Orthorhombic Mn3AlB4 from first principles

The starting structure is a guess, made by putting other elements into another crystal's structure, and relaxing or resizing it with learned potentials.

We optimised the atoms and lattice with plane-wave PBEsol in VASP, keeping the symmetry. For comparison we relaxed it with the machine-learned potential SevenNet-l3i5.

Computing times, on virtual CPUs of a shared Intel Xeon server
Method | k-points | One run
PBEsol (VASP) | 14×14×5 | not given
MS1 (VASP) | 14×14×5 | not given
TM (VASP) | 14×14×5 | not given
r2SCAN+rVV10 (VASP) | 14×14×5 | not given
SevenNet-l3i5 | n/a | under 1 s on 1 CPU
PBEsol+DMFT (w2dynamics) | 14×14×6 | 13 min on 8 CPUs
One run is the wall time to compute the 8-atom cell from scratch, at fixed geometry with those k-points, plus any analysis of its bands, orbitals and charges, which differs between methods. DMFT's k-points and times are for primitive cells, which can have fewer atoms, and one run covers its bands and all the iterations of its loop.

The formation energy's elemental references include antiferromagnetic fcc Mn. The anisotropy is the energy with the spins across an axis, as a mean over such directions, less that with them along it. Here that axis is the orthorhombic axis of 8.10 Å. It is the spin-orbit part alone, with no dipolar or shape energy, for a perfectly ordered crystal at 0 K, from the magnetic force theorem on a finer k-mesh than the one listed (in the first method, 23×22×8). In tests on 17 metals, PBEsol gave the measured sign for 16, but came within a factor of two for only 10. Bulk Mn3AlB4 was computed with parallel spins. At its relaxed geometry under PBEsol, one antiparallel start ends about 120 meV per magnetic atom higher, and no other order was tried.

The crystal is orthorhombic (Pmmm). Its primitive cell in extended XYZ format, in Å:
8
Lattice="-2.7961 0 0 0 -2.9172 0 0 0 8.1031" pbc="T T T"
B -1.398 0 1.79
B -1.398 0 6.313
B -1.398 -1.459 0.864
B -1.398 -1.459 7.239
Al -1.398 0 4.052
Mn 0 0 0
Mn 0 -1.459 2.461
Mn 0 -1.459 5.642

At 0 K, SevenNet-l3i5 finds no imaginary vibration in a supercell of 32 atoms.

Method | Formation energy (eV/atom) | Spin moment per atom (μB) | Volume per atom (Å³) | Magnetocrystalline anisotropy (positive for an easy axis), in meV/atom
PBEsol | −0.458 | 0.26 | 8.26 | 0.018
SevenNet-l3i5 | −0.447 | n/a | 8.59 | n/a

It has no band gap in PBEsol, and the states at the Fermi level are mainly Mn d. r2SCAN+rVV10 in the program VASP disagrees on the spin moment per atom, giving 0.84 μB. Dynamical mean-field theory (PBEsol+DMFT in w2dynamics; U = 6 eV and J = 0.76 eV on Mn d) describes the paramagnet at 600 K. Such results depend on U and J. The paramagnet is a bad metal, in which d electrons of Mn scatter too strongly to form quasiparticles, so it has no mass enhancement. It has unscreened d moments of up to 1.4 μB.